Relaxed point defects in MgZn4Se5 (P3m1)

Each is one defect in a periodic cell, named by the atoms that it adds and removes. Nearby atoms may have rearranged, and its site needn't be the most stable one. Unless it was free, the lattice is the bulk crystal's, which may come from another functional.

One Se vacancy (Mg18Se89Zn72, charge +2), relaxed in r2SCAN:
179
Lattice="12.1139 0 0 6.0569 10.4909 0 0 0 33.2067" pbc="T T T"
Se 4.036 2.332 0.882
Se 8.085 2.334 0.882
Se 12.117 2.353 0.89
Se 6.062 5.837 0.882
Se 10.102 5.834 0.943
Se 14.137 5.834 0.943
Se 8.095 9.319 0.891
Se 12.119 9.33 0.943
Se 16.139 9.319 0.895
Zn 12.11 2.937 3.174
Zn 8.598 9.019 3.174
Zn 15.623 9.019 3.178
Zn 4.059 2.344 3.289
Zn 8.044 2.348 3.289
Zn 6.055 5.791 3.288
Zn 10.092 5.825 3.384
Zn 14.136 5.821 3.385
Zn 12.108 9.333 3.385
Se 4.047 0.036 4.23
Se 8.06 0.039 4.228
Se 2.053 3.489 4.231
Se 6.054 3.495 4.19
Se 10.057 3.493 4.231
Se 4.064 6.961 4.228
Se 8.053 6.962 4.229
Se 12.116 6.997 4.217
Mg 4.053 0.019 6.843
Mg 8.071 0.023 6.84
Mg 2.041 3.507 6.843
Mg 6.06 3.5 6.795
Mg 10.08 3.508 6.84
Mg 4.053 6.981 6.839
Mg 8.075 6.979 6.839
Mg 12.121 7.002 6.824
Se 4.051 2.342 7.748
Se 8.071 2.345 7.748
Se 6.064 5.821 7.748
Se 10.104 5.837 7.749
Se 14.141 5.837 7.748
Se 12.122 9.333 7.748
Se 12.117 2.419 7.774
Se 8.148 9.289 7.771
Se 16.099 9.297 7.76
Mg 0.01 0.01 8.186
Zn 4.041 2.333 10.231
Zn 8.062 2.336 10.23
Zn 6.054 5.813 10.23
Zn 10.1 5.831 10.228
Zn 14.127 5.83 10.228
Zn 12.112 9.321 10.228
Zn 12.108 2.458 10.273
Zn 8.182 9.257 10.269
Zn 16.038 9.26 10.255
Se 0 0.001 10.909
Se 4.062 0.015 11.036
Se 8.052 0.018 11.035
Se 2.044 3.513 11.036
Se 6.053 3.495 11.013
Se 10.065 3.514 11.037
Se 4.041 6.966 11.033
Se 8.075 6.961 11.035
Se 12.115 6.997 11.007
Zn 0.012 0.011 13.533
Zn 4.064 0.017 13.515
Zn 8.074 0.021 13.515
Zn 2.045 3.516 13.515
Zn 6.064 3.504 13.491
Zn 10.09 3.518 13.517
Zn 4.051 6.988 13.513
Zn 8.086 6.986 13.515
Zn 12.124 7.003 13.483
Se 4.049 2.34 14.288
Se 8.076 2.344 14.287
Se 12.121 2.341 14.253
Se 6.065 5.826 14.286
Se 10.108 5.841 14.288
Se 14.135 5.841 14.285
Se 8.084 9.331 14.253
Se 12.123 9.324 14.285
Se 16.161 9.333 14.253
Zn 12.108 2.326 16.737
Zn 8.069 9.321 16.737
Zn 16.149 9.322 16.737
Zn 4.032 2.325 16.761
Zn 8.065 2.325 16.761
Zn 6.048 5.818 16.76
Zn 10.089 5.822 16.761
Zn 14.122 5.823 16.759
Zn 12.106 9.315 16.759
Se 6.051 3.492 17.547
Se 10.092 3.49 17.534
Se 14.125 3.492 17.535
Se 8.07 6.994 17.533
Se 12.108 6.989 17.545
Se 16.146 6.995 17.534
Se 10.088 10.485 17.535
Se 14.131 10.484 17.534
Se 18.168 10.489 17.525
Zn 0.002 0.002 19.993
Zn 4.039 0.002 19.998
Zn 8.079 0.002 19.997
Zn 2.02 3.499 19.998
Zn 6.06 3.499 20.006
Zn 10.098 3.499 19.997
Zn 4.041 6.997 19.997
Zn 8.078 6.997 19.997
Zn 12.116 6.996 20.005
Se 4.036 2.331 20.792
Se 8.078 2.331 20.793
Se 12.114 2.33 20.791
Se 6.057 5.831 20.793
Se 10.093 5.828 20.792
Se 14.135 5.828 20.792
Se 8.074 9.326 20.791
Se 12.114 9.327 20.792
Se 16.153 9.326 20.791
Zn 4.031 2.326 23.242
Zn 8.072 2.327 23.243
Zn 12.109 2.327 23.242
Zn 6.052 5.826 23.243
Zn 10.089 5.823 23.242
Zn 14.129 5.824 23.242
Zn 8.071 9.321 23.242
Zn 12.109 9.323 23.242
Zn 16.147 9.321 23.242
Se 6.054 3.495 24.042
Se 10.093 3.494 24.046
Se 14.129 3.494 24.046
Se 8.073 6.993 24.046
Se 12.111 6.992 24.04
Se 16.149 6.993 24.046
Se 10.091 10.488 24.046
Se 14.131 10.489 24.046
Se 18.168 10.489 24.046
Zn 0.004 0.004 26.485
Zn 4.041 0.004 26.487
Zn 8.082 0.004 26.487
Zn 2.023 3.5 26.487
Zn 6.062 3.503 26.482
Zn 10.101 3.502 26.487
Zn 4.043 7 26.486
Zn 8.082 7 26.487
Zn 12.12 6.999 26.479
Se 4.041 2.334 27.302
Se 8.078 2.334 27.301
Se 12.116 2.33 27.308
Se 6.06 5.831 27.301
Se 10.101 5.832 27.302
Se 14.133 5.832 27.3
Se 8.075 9.329 27.309
Se 12.116 9.325 27.3
Se 16.156 9.329 27.309
Zn 4.031 2.324 29.731
Zn 8.064 2.326 29.73
Zn 12.107 2.322 29.739
Zn 6.05 5.815 29.73
Zn 10.096 5.825 29.731
Zn 14.118 5.827 29.729
Zn 8.067 9.321 29.739
Zn 12.107 9.307 29.729
Zn 16.148 9.321 29.74
Se 6.051 3.491 30.577
Se 10.09 3.495 30.572
Se 14.129 3.497 30.573
Se 8.074 6.989 30.572
Se 12.11 6.99 30.602
Se 16.146 6.988 30.572
Se 6.054 10.488 30.625
Se 10.095 10.484 30.573
Se 14.126 10.486 30.572
Mg 4.071 0.006 33.109
Mg 8.05 0.007 33.109
Mg 2.04 3.526 33.109
Mg 6.059 3.499 33.122
Mg 10.08 3.526 33.108
Mg 4.03 6.969 33.108
Mg 8.092 6.968 33.108
Mg 0.001 0.001 33.17
Mg 12.119 6.999 33.155

One Se vacancy (Mg18Se89Zn72, charge -2), loosely relaxed in r2SCAN:
179
Lattice="12.1139 0 0 6.0569 10.4909 0 0 0 33.2067" pbc="T T T"
Se 4.03 2.337 0.929
Se 8.069 2.339 0.928
Se 12.108 2.342 0.931
Se 6.05 5.84 0.928
Se 10.089 5.841 0.928
Se 14.133 5.837 0.93
Se 8.072 9.34 0.93
Se 12.107 9.337 0.927
Se 16.151 9.331 0.931
Zn 4.027 2.326 3.377
Zn 8.067 2.328 3.376
Zn 12.105 2.329 3.378
Zn 6.045 5.827 3.376
Zn 10.085 5.826 3.376
Zn 14.126 5.825 3.377
Zn 8.068 9.325 3.378
Zn 12.103 9.324 3.376
Zn 16.145 9.321 3.378
Se 4.033 0 4.215
Se 8.071 -0.001 4.207
Se 12.108 0.001 4.213
Se 6.051 3.498 4.206
Se 10.089 3.498 4.209
Se 14.128 3.497 4.212
Se 8.069 6.995 4.208
Se 12.109 6.994 4.206
Se 16.146 6.994 4.215
Mg 0.008 0.002 6.803
Mg 4.047 0.002 6.806
Mg 8.082 0.001 6.796
Mg 2.027 3.5 6.802
Mg 6.064 3.502 6.794
Mg 10.103 3.5 6.798
Mg 4.046 6.997 6.807
Mg 8.081 6.997 6.797
Mg 12.122 6.999 6.794
Se 4.049 2.337 7.743
Se 8.083 2.335 7.734
Se 12.123 2.335 7.742
Se 6.067 5.83 7.748
Se 10.104 5.834 7.735
Se 14.139 5.833 7.743
Se 8.085 9.326 7.746
Se 12.125 9.327 7.748
Se 16.159 9.331 7.745
Zn 4.048 2.326 10.222
Zn 8.074 2.323 10.21
Zn 12.117 2.32 10.221
Zn 6.067 5.812 10.229
Zn 10.097 5.823 10.211
Zn 14.128 5.819 10.221
Zn 8.079 9.306 10.226
Zn 12.121 9.311 10.228
Zn 16.15 9.319 10.224
Se 8.08 0.001 11.018
Se 2.027 3.49 11.002
Se 6.069 3.486 11.03
Se 10.096 3.493 10.995
Se 4.043 6.983 10.997
Se 8.087 6.979 11.027
Se 12.114 6.983 11.025
Se 6.063 10.48 11.003
Se 10.103 10.484 10.998
Zn 8.103 0.009 13.516
Zn 2.042 3.493 13.494
Zn 6.092 3.483 13.533
Zn 10.108 3.495 13.48
Zn 4.05 6.99 13.483
Zn 8.109 6.975 13.529
Zn 12.13 6.976 13.525
Zn 6.079 10.48 13.498
Zn 10.122 10.487 13.486
Se 12.126 2.325 14.242
Se 4.057 2.318 14.284
Se 8.116 2.329 14.33
Se 6.066 5.822 14.284
Se 10.118 5.797 14.327
Se 14.156 5.815 14.284
Se 8.106 9.314 14.272
Se 12.135 9.317 14.283
Se 16.169 9.311 14.276
Zn 12.127 2.306 16.731
Zn 4.037 2.302 16.79
Zn 6.065 5.79 16.787
Zn 14.142 5.769 16.795
Zn 8.089 9.283 16.773
Zn 12.124 9.289 16.784
Zn 16.156 9.28 16.781
Zn 8.191 2.333 16.864
Zn 10.136 5.695 16.861
Se 8.106 6.938 17.545
Se 6.071 10.448 17.478
Se 2.024 3.448 17.562
Se 6.094 3.457 17.561
Se 4.046 6.955 17.557
Se 12.134 6.962 17.571
Se 10.114 10.455 17.563
Se 14.148 10.462 17.559
Se 10.204 3.42 17.778
Zn 0.509 0.476 19.912
Zn 1.635 2.622 20.005
Zn 6.104 3.475 20.049
Zn 8.104 6.953 20.026
Zn 12.2 6.926 20.08
Zn 16.093 7.021 20.065
Zn 10.194 10.443 20.068
Zn 14.261 10.473 20.06
Zn 10.523 3.351 20.631
Se 14.15 5.638 20.745
Se 16.338 9.403 20.735
Se 4.073 2.292 20.797
Se 8.154 2.329 20.822
Se 6.052 5.821 20.795
Se 10.116 5.837 20.836
Se 8.174 9.258 20.797
Se 12.225 9.288 20.808
Zn 11.899 2.68 22.564
Zn 3.96 2.346 23.226
Zn 6.016 5.845 23.236
Zn 14.118 5.823 23.16
Zn 12.103 9.324 23.249
Zn 7.987 9.39 23.227
Zn 16.186 9.381 23.163
Zn 8.021 2.359 23.259
Zn 10.021 5.861 23.272
Se 12.077 0.204 23.901
Se 14.002 3.483 23.942
Se 4.014 0.007 24.046
Se 8.067 0.009 24.048
Se 16.116 7.039 24.027
Se 5.981 3.516 24.059
Se 9.979 3.564 24.139
Se 12.095 6.994 24.054
Se 8.009 7.056 24.063
Zn 12.081 0.093 26.331
Zn 14.056 3.514 26.38
Zn 4.02 0.026 26.472
Zn 8.069 0.023 26.473
Zn 6.018 3.519 26.488
Zn 10.021 3.561 26.53
Zn 8.047 7.049 26.487
Zn 12.104 7.02 26.477
Zn 16.134 7.031 26.462
Se 3.974 2.364 27.293
Se 12.06 2.375 27.306
Se 14.117 5.837 27.293
Se 6.032 5.855 27.316
Se 8.018 9.391 27.289
Se 12.096 9.351 27.32
Se 16.156 9.365 27.292
Se 8.017 2.343 27.351
Se 10.062 5.894 27.352
Zn 3.992 2.346 29.728
Zn 12.078 2.345 29.73
Zn 6.021 5.841 29.746
Zn 14.104 5.83 29.728
Zn 8.035 9.349 29.725
Zn 16.13 9.344 29.729
Zn 8.033 2.338 29.78
Zn 10.06 5.85 29.781
Zn 12.085 9.33 29.751
Se 4.009 0.016 30.594
Se 8.052 0.003 30.611
Se 12.085 0.022 30.606
Se 6.013 3.513 30.611
Se 10.064 3.512 30.615
Se 14.098 3.51 30.606
Se 8.037 7.022 30.609
Se 12.098 7.004 30.614
Se 16.119 7.013 30.594
Mg 4.031 0.009 33.159
Mg 8.074 0.005 33.173
Mg 12.107 0.011 33.17
Mg 6.045 3.506 33.173
Mg 10.087 3.507 33.173
Mg 14.125 3.505 33.17
Mg 8.067 7.009 33.171
Mg 12.113 7.002 33.175
Mg 16.145 7.004 33.159

One Se vacancy (Mg18Se89Zn72, charge +1, atomic moments summing to 0.3 μB), relaxed in r2SCAN:
179
Lattice="12.1139 0 0 6.0569 10.4909 0 0 0 33.2067" pbc="T T T"
Se 4.037 2.332 0.899
Se 8.08 2.333 0.899
Se 12.114 2.33 0.887
Se 6.059 5.832 0.899
Se 10.1 5.832 0.935
Se 14.133 5.83 0.937
Se 8.076 9.326 0.888
Se 12.116 9.328 0.938
Se 16.148 9.323 0.906
Zn 4.04 2.329 3.324
Zn 8.058 2.325 3.326
Zn 12.101 2.534 3.27
Zn 6.045 5.814 3.326
Zn 8.212 9.228 3.279
Zn 16.109 9.297 3.325
Zn 10.095 5.829 3.379
Zn 14.134 5.826 3.383
Zn 12.113 9.329 3.384
Se 4.012 0.007 4.201
Se 8.101 0.004 4.195
Se 2.019 3.475 4.204
Se 6.052 3.493 4.193
Se 10.077 3.485 4.206
Se 4.054 7.008 4.195
Se 8.057 6.987 4.203
Se 12.115 6.995 4.211
Mg 4.054 0.026 6.787
Mg 8.075 0.03 6.778
Mg 2.048 3.503 6.79
Mg 6.06 3.5 6.784
Mg 10.072 3.503 6.788
Mg 4.062 6.98 6.777
Mg 8.066 6.975 6.786
Mg 12.122 7.002 6.794
Se 4.048 2.339 7.749
Se 8.075 2.341 7.749
Se 10.099 5.835 7.725
Se 14.148 5.835 7.722
Se 12.125 9.34 7.722
Se 12.117 2.434 7.767
Se 6.063 5.826 7.75
Se 8.164 9.28 7.767
Se 16.08 9.285 7.767
Mg 0.008 0.007 8.067
Zn 4.039 2.331 10.212
Zn 8.061 2.334 10.211
Zn 12.109 2.451 10.241
Zn 6.052 5.811 10.211
Zn 10.098 5.83 10.183
Zn 14.126 5.83 10.181
Zn 8.177 9.26 10.24
Zn 12.112 9.318 10.181
Zn 16.044 9.262 10.238
Se 0.001 0.001 10.888
Se 4.065 0.01 11.022
Se 8.048 0.013 11.021
Se 2.041 3.516 11.022
Se 6.052 3.493 11.016
Se 10.068 3.516 11.02
Se 4.036 6.963 11.022
Se 8.077 6.962 11.021
Se 12.115 6.995 10.999
Zn 0.009 0.009 13.473
Zn 4.059 0.014 13.487
Zn 8.076 0.012 13.484
Zn 2.04 3.513 13.486
Zn 6.065 3.504 13.482
Zn 10.093 3.511 13.485
Zn 4.043 6.992 13.485
Zn 8.083 6.991 13.485
Zn 12.123 7.004 13.472
Se 12.12 2.333 14.249
Se 8.078 9.333 14.249
Se 4.046 2.337 14.278
Se 8.079 2.336 14.276
Se 6.06 5.832 14.276
Se 10.103 5.836 14.274
Se 14.134 5.837 14.277
Se 12.121 9.327 14.277
Se 16.164 9.334 14.25
Zn 4.033 2.327 16.743
Zn 8.068 2.326 16.742
Zn 12.107 2.322 16.729
Zn 6.05 5.821 16.742
Zn 10.091 5.824 16.741
Zn 14.125 5.824 16.742
Zn 8.066 9.32 16.729
Zn 12.107 9.318 16.742
Zn 16.148 9.321 16.73
Se 6.053 3.494 17.542
Se 10.093 3.493 17.533
Se 14.126 3.492 17.533
Se 8.072 6.992 17.533
Se 12.11 6.991 17.542
Se 16.148 6.993 17.534
Se 10.088 10.486 17.533
Se 14.131 10.486 17.534
Se 18.166 10.487 17.529
Zn 0.002 0.002 19.995
Zn 4.038 0.001 19.997
Zn 8.08 0.001 19.997
Zn 2.019 3.498 19.997
Zn 6.059 3.499 20.003
Zn 10.099 3.498 19.997
Zn 4.04 6.998 19.997
Zn 8.078 6.998 19.997
Zn 12.116 6.996 20.003
Se 4.036 2.331 20.796
Se 8.077 2.331 20.797
Se 12.114 2.33 20.797
Se 6.057 5.83 20.797
Se 10.093 5.827 20.796
Se 14.134 5.828 20.796
Se 8.074 9.326 20.797
Se 12.114 9.327 20.796
Se 16.153 9.326 20.797
Zn 4.031 2.326 23.252
Zn 8.071 2.327 23.252
Zn 12.109 2.326 23.253
Zn 6.052 5.825 23.252
Zn 10.089 5.824 23.251
Zn 14.129 5.824 23.252
Zn 8.07 9.322 23.253
Zn 12.109 9.323 23.251
Zn 16.147 9.322 23.253
Se 6.053 3.495 24.052
Se 10.092 3.495 24.056
Se 14.13 3.495 24.056
Se 8.073 6.992 24.056
Se 12.111 6.992 24.051
Se 16.149 6.992 24.056
Se 10.092 10.489 24.056
Se 14.13 10.489 24.056
Se 18.168 10.489 24.059
Zn 0.006 0.006 26.511
Zn 4.044 0.005 26.507
Zn 8.082 0.005 26.507
Zn 2.024 3.503 26.507
Zn 6.062 3.502 26.501
Zn 10.101 3.503 26.507
Zn 4.043 7.001 26.507
Zn 8.082 7.001 26.507
Zn 12.119 6.999 26.5
Se 4.041 2.335 27.312
Se 8.078 2.335 27.312
Se 12.117 2.336 27.317
Se 6.06 5.83 27.311
Se 10.099 5.832 27.313
Se 14.134 5.833 27.313
Se 8.079 9.329 27.318
Se 12.117 9.326 27.313
Se 16.155 9.329 27.32
Zn 4.034 2.327 29.755
Zn 8.068 2.327 29.754
Zn 12.107 2.326 29.761
Zn 6.051 5.821 29.754
Zn 10.093 5.826 29.756
Zn 14.124 5.825 29.757
Zn 8.07 9.319 29.762
Zn 12.108 9.317 29.757
Zn 16.143 9.318 29.765
Se 8.07 -0.001 30.59
Se 6.054 3.495 30.591
Se 10.091 3.497 30.589
Se 14.13 3.495 30.59
Se 4.034 6.987 30.59
Se 8.074 6.989 30.589
Se 12.111 6.992 30.604
Se 10.093 10.489 30.59
Se 18.167 10.488 30.601
Mg 10.085 3.514 33.149
Mg 8.085 6.979 33.149
Mg 4.057 0.001 33.151
Mg 2.028 3.514 33.15
Mg 6.058 3.498 33.155
Mg 12.118 6.998 33.175
Mg 16.144 6.984 33.154
Mg 14.121 10.49 33.154
Mg 18.159 10.481 33.16

One Se vacancy (Mg18Se89Zn72, charge -1, atomic moments summing to 0.6 μB), relaxed in r2SCAN:
179
Lattice="12.1139 0 0 6.0569 10.4909 0 0 0 33.2067" pbc="T T T"
Se 4.029 2.341 0.924
Se 8.066 2.342 0.923
Se 12.104 2.345 0.927
Se 6.048 5.841 0.92
Se 10.085 5.843 0.923
Se 14.128 5.84 0.924
Se 8.069 9.339 0.925
Se 12.105 9.338 0.92
Se 16.145 9.335 0.925
Zn 4.027 2.328 3.377
Zn 8.065 2.329 3.376
Zn 12.103 2.33 3.379
Zn 6.045 5.828 3.374
Zn 10.083 5.828 3.376
Zn 14.124 5.827 3.377
Zn 8.066 9.324 3.378
Zn 12.102 9.325 3.374
Zn 16.142 9.323 3.378
Se 4.032 0.001 4.212
Se 8.069 0 4.208
Se 12.108 0.001 4.211
Se 6.049 3.499 4.207
Se 10.087 3.499 4.209
Se 14.127 3.498 4.211
Se 8.068 6.995 4.209
Se 12.108 6.996 4.207
Se 16.145 6.995 4.212
Mg 4.051 -0.001 6.802
Mg 2.031 3.498 6.8
Mg 6.066 3.501 6.795
Mg 10.104 3.498 6.798
Mg 4.05 6.994 6.802
Mg 8.083 6.994 6.798
Mg 12.125 6.998 6.795
Mg 6.067 10.489 6.801
Mg 14.141 10.49 6.797
Se 4.052 2.333 7.748
Se 8.085 2.332 7.744
Se 12.125 2.333 7.744
Se 10.107 5.832 7.744
Se 14.143 5.831 7.748
Se 8.089 9.325 7.749
Se 6.069 5.828 7.758
Se 12.128 9.325 7.756
Se 16.161 9.326 7.751
Zn 4.053 2.32 10.218
Zn 8.076 2.319 10.212
Zn 12.119 2.318 10.212
Zn 6.066 5.811 10.231
Zn 10.103 5.821 10.214
Zn 14.135 5.819 10.218
Zn 8.087 9.303 10.219
Zn 12.124 9.309 10.229
Zn 16.152 9.31 10.221
Se 2.031 3.487 11.006
Se 6.07 3.483 11.042
Se 10.1 3.489 11.006
Se 4.045 6.981 11.023
Se 8.09 6.978 11.037
Se 12.122 6.98 11.04
Se 6.068 10.477 11.003
Se 10.105 10.481 11.017
Se 14.143 10.486 11.03
Zn 8.11 0.008 13.514
Zn 2.043 3.489 13.478
Zn 6.091 3.48 13.53
Zn 10.11 3.495 13.477
Zn 4.054 6.984 13.503
Zn 8.113 6.976 13.523
Zn 12.142 6.971 13.528
Zn 6.085 10.477 13.476
Zn 10.119 10.488 13.493
Se 4.051 2.322 14.305
Se 8.117 2.329 14.344
Se 12.128 2.321 14.26
Se 6.075 5.818 14.3
Se 10.122 5.797 14.342
Se 14.159 5.799 14.321
Se 8.101 9.314 14.294
Se 12.14 9.316 14.288
Se 16.181 9.314 14.297
Zn 12.12 2.308 16.724
Zn 4.015 2.295 16.794
Zn 6.061 5.792 16.783
Zn 14.134 5.751 16.822
Zn 8.089 9.296 16.78
Zn 12.134 9.292 16.764
Zn 16.172 9.295 16.784
Zn 8.164 2.326 16.853
Zn 10.13 5.727 16.851
Se 1.993 3.419 17.643
Se 6.074 3.458 17.562
Se 4.044 6.962 17.57
Se 8.096 6.951 17.554
Se 12.136 6.969 17.573
Se 6.082 10.479 17.555
Se 10.123 10.451 17.57
Se 14.154 10.462 17.571
Se 10.188 3.432 17.763
Zn 0.291 0.372 20.032
Zn 6.069 3.486 20.025
Zn 8.104 6.964 20.014
Zn 16.129 6.998 20.05
Zn 14.233 10.485 20.049
Zn 13.679 2.806 20.125
Zn 12.204 6.942 20.057
Zn 10.189 10.455 20.051
Zn 10.457 3.366 20.439
Se 16.321 9.416 20.747
Se 4.006 2.299 20.791
Se 8.143 2.336 20.815
Se 14.146 5.649 20.75
Se 6.066 5.821 20.806
Se 10.135 5.825 20.827
Se 8.151 9.299 20.791
Se 12.211 9.293 20.811
Zn 11.965 2.543 22.609
Zn 3.969 2.339 23.23
Zn 14.12 5.828 23.168
Zn 8.025 9.379 23.23
Zn 16.175 9.375 23.186
Zn 8.021 2.347 23.256
Zn 6.022 5.845 23.251
Zn 10.045 5.867 23.263
Zn 12.107 9.326 23.255
Se 12.091 0.189 23.883
Se 14.018 3.485 23.938
Se 4.025 0.007 24.049
Se 8.071 0.01 24.046
Se 5.994 3.511 24.048
Se 10.045 3.528 24.033
Se 12.104 6.998 24.048
Se 16.122 7.038 24.021
Se 8.026 7.045 24.051
Zn 12.091 0.092 26.349
Zn 14.071 3.519 26.396
Zn 4.025 0.026 26.486
Zn 8.066 0.023 26.484
Zn 6.025 3.523 26.49
Zn 10.071 3.537 26.472
Zn 8.051 7.043 26.49
Zn 12.107 7.025 26.483
Zn 16.137 7.035 26.468
Se 3.984 2.368 27.281
Se 8.047 2.358 27.304
Se 12.079 2.369 27.298
Se 14.121 5.842 27.283
Se 6.033 5.856 27.306
Se 10.069 5.87 27.306
Se 8.024 9.384 27.276
Se 12.098 9.351 27.321
Se 16.162 9.37 27.277
Zn 3.995 2.348 29.73
Zn 8.041 2.347 29.748
Zn 12.08 2.348 29.74
Zn 10.06 5.844 29.75
Zn 14.104 5.834 29.731
Zn 8.034 9.349 29.728
Zn 16.129 9.345 29.729
Zn 6.023 5.843 29.751
Zn 12.084 9.337 29.767
Se 4.004 0.019 30.587
Se 8.056 0.017 30.594
Se 12.084 0.022 30.597
Se 6.02 3.511 30.592
Se 10.064 3.515 30.597
Se 14.101 3.514 30.597
Se 8.045 7.02 30.59
Se 12.09 7.003 30.596
Se 16.119 7.015 30.585
Mg 4.026 0.012 33.164
Mg 8.07 0.01 33.17
Mg 12.104 0.013 33.174
Mg 6.045 3.507 33.168
Mg 10.084 3.509 33.173
Mg 14.123 3.508 33.174
Mg 8.066 7.009 33.167
Mg 12.107 7.003 33.172
Mg 16.142 7.006 33.163

One Mg vacancy (Mg17Se90Zn72, charge -2), relaxed in r2SCAN:
179
Lattice="12.1139 0 0 6.0569 10.4909 0 0 0 33.2067" pbc="T T T"
Mg 12.111 6.995 0.034
Mg 10.197 3.427 0.057
Mg 14.046 3.431 0.056
Mg 8.064 7.123 0.057
Mg 16.158 7.107 0.054
Mg 14.227 10.448 0.054
Mg 9.994 10.456 0.056
Se 12.126 2.114 0.853
Se 4.054 2.346 0.914
Se 8.078 2.338 0.913
Se 6.059 5.838 0.914
Se 10.072 5.819 0.901
Se 14.15 5.818 0.906
Se 12.109 9.349 0.908
Se 7.896 9.449 0.854
Se 16.317 9.428 0.857
Zn 12.111 2.293 3.21
Zn 8.042 9.342 3.21
Zn 16.157 9.331 3.211
Zn 4.031 2.328 3.34
Zn 8.075 2.324 3.339
Zn 6.05 5.835 3.339
Zn 10.073 5.816 3.332
Zn 14.135 5.817 3.337
Zn 12.105 9.334 3.339
Se 6.057 3.501 4.192
Se 10.107 3.487 4.171
Se 14.12 3.49 4.175
Se 8.074 7.012 4.171
Se 12.106 6.992 4.178
Se 16.143 7.006 4.178
Se 10.081 10.486 4.176
Se 14.136 10.482 4.179
Se 18.16 10.486 4.21
Mg 0.005 0.006 6.725
Mg 4.037 0.005 6.72
Mg 8.087 0.003 6.723
Mg 2.02 3.499 6.719
Mg 6.064 3.505 6.739
Mg 10.107 3.498 6.716
Mg 8.08 7.009 6.716
Mg 12.118 6.999 6.729
Mg 16.157 7.007 6.722
Se 4.043 2.338 7.715
Se 8.087 2.337 7.714
Se 12.121 2.339 7.724
Se 6.064 5.841 7.714
Se 10.097 5.833 7.708
Se 14.141 5.833 7.71
Se 8.083 9.332 7.724
Se 12.119 9.335 7.711
Se 16.158 9.332 7.726
Zn 4.03 2.326 10.147
Zn 8.072 2.326 10.147
Zn 6.051 5.827 10.147
Zn 10.087 5.823 10.14
Zn 14.127 5.824 10.143
Zn 12.107 9.321 10.143
Zn 12.108 2.327 10.152
Zn 8.07 9.321 10.152
Zn 16.145 9.321 10.153
Se 6.055 3.496 10.975
Se 10.092 3.498 10.98
Se 14.131 3.497 10.98
Se 8.075 6.992 10.98
Se 12.11 6.992 10.974
Se 16.148 6.991 10.981
Se 10.094 10.49 10.98
Se 14.128 10.49 10.981
Se 18.168 10.49 10.983
Zn 0.011 0.009 13.428
Zn 4.049 0.009 13.426
Zn 8.086 0.009 13.426
Zn 2.03 3.506 13.426
Zn 6.067 3.506 13.421
Zn 10.105 3.506 13.426
Zn 4.048 7.003 13.426
Zn 8.086 7.003 13.426
Zn 12.123 7.002 13.421
Se 4.045 2.338 14.257
Se 8.081 2.338 14.257
Se 12.12 2.338 14.258
Se 6.064 5.833 14.257
Se 10.102 5.834 14.257
Se 14.138 5.835 14.256
Se 8.083 9.331 14.259
Se 12.12 9.33 14.257
Se 16.158 9.331 14.258
Zn 4.03 2.324 16.719
Zn 8.068 2.324 16.719
Zn 12.106 2.324 16.719
Zn 6.049 5.82 16.719
Zn 10.087 5.821 16.719
Zn 14.124 5.821 16.718
Zn 8.068 9.317 16.72
Zn 12.106 9.317 16.718
Zn 16.143 9.318 16.719
Se 6.052 3.492 17.536
Se 10.089 3.493 17.536
Se 14.128 3.493 17.536
Se 8.071 6.988 17.535
Se 12.109 6.989 17.537
Se 16.146 6.989 17.536
Se 10.091 10.487 17.535
Se 14.127 10.486 17.535
Se 18.166 10.486 17.535
Zn 0.002 0.002 20.006
Zn 4.04 0.002 20.006
Zn 8.079 0.002 20.006
Zn 2.021 3.499 20.006
Zn 6.059 3.499 20.006
Zn 10.098 3.499 20.006
Zn 4.041 6.997 20.006
Zn 8.079 6.997 20.006
Zn 12.116 6.997 20.006
Se 4.038 2.331 20.817
Se 8.075 2.332 20.817
Se 12.114 2.332 20.818
Se 6.057 5.828 20.818
Se 10.095 5.828 20.818
Se 14.132 5.829 20.817
Se 8.076 9.325 20.818
Se 12.114 9.326 20.818
Se 16.152 9.325 20.819
Zn 4.032 2.326 23.304
Zn 8.066 2.327 23.305
Zn 12.106 2.326 23.305
Zn 6.05 5.819 23.305
Zn 10.087 5.822 23.305
Zn 14.124 5.822 23.304
Zn 8.069 9.318 23.305
Zn 12.106 9.318 23.305
Zn 16.142 9.318 23.306
Se 2.016 3.494 24.094
Se 6.052 3.493 24.107
Se 10.089 3.494 24.096
Se 4.033 6.987 24.094
Se 8.071 6.988 24.096
Se 12.108 6.99 24.102
Se 10.091 10.489 24.094
Se 14.126 10.489 24.094
Se 18.166 10.487 24.083
Zn 0.006 0.005 26.581
Zn 4.039 0.006 26.591
Zn 8.087 0.003 26.591
Zn 6.066 3.506 26.606
Zn 10.109 3.502 26.594
Zn 14.133 3.5 26.591
Zn 8.083 7.009 26.594
Zn 12.121 7.001 26.6
Zn 16.157 7.009 26.591
Se 4.04 2.336 27.368
Se 8.085 2.333 27.368
Se 12.118 2.33 27.365
Se 6.059 5.839 27.369
Se 10.097 5.832 27.369
Se 14.139 5.831 27.369
Se 8.078 9.333 27.364
Se 12.116 9.332 27.369
Se 16.157 9.332 27.364
Zn 12.108 2.225 29.874
Zn 4.017 2.318 29.87
Zn 8.087 2.317 29.87
Zn 6.052 5.846 29.871
Zn 10.071 5.813 29.869
Zn 14.136 5.815 29.868
Zn 12.106 9.334 29.869
Zn 7.981 9.373 29.874
Zn 16.23 9.369 29.874
Se 6.054 3.497 30.617
Se 10.103 3.488 30.641
Se 14.12 3.491 30.641
Se 8.075 7.006 30.641
Se 12.106 6.99 30.641
Se 16.142 7.001 30.639
Se 10.083 10.482 30.641
Se 14.135 10.48 30.64
Se 18.162 10.486 30.749
Mg 6.068 3.511 33.202
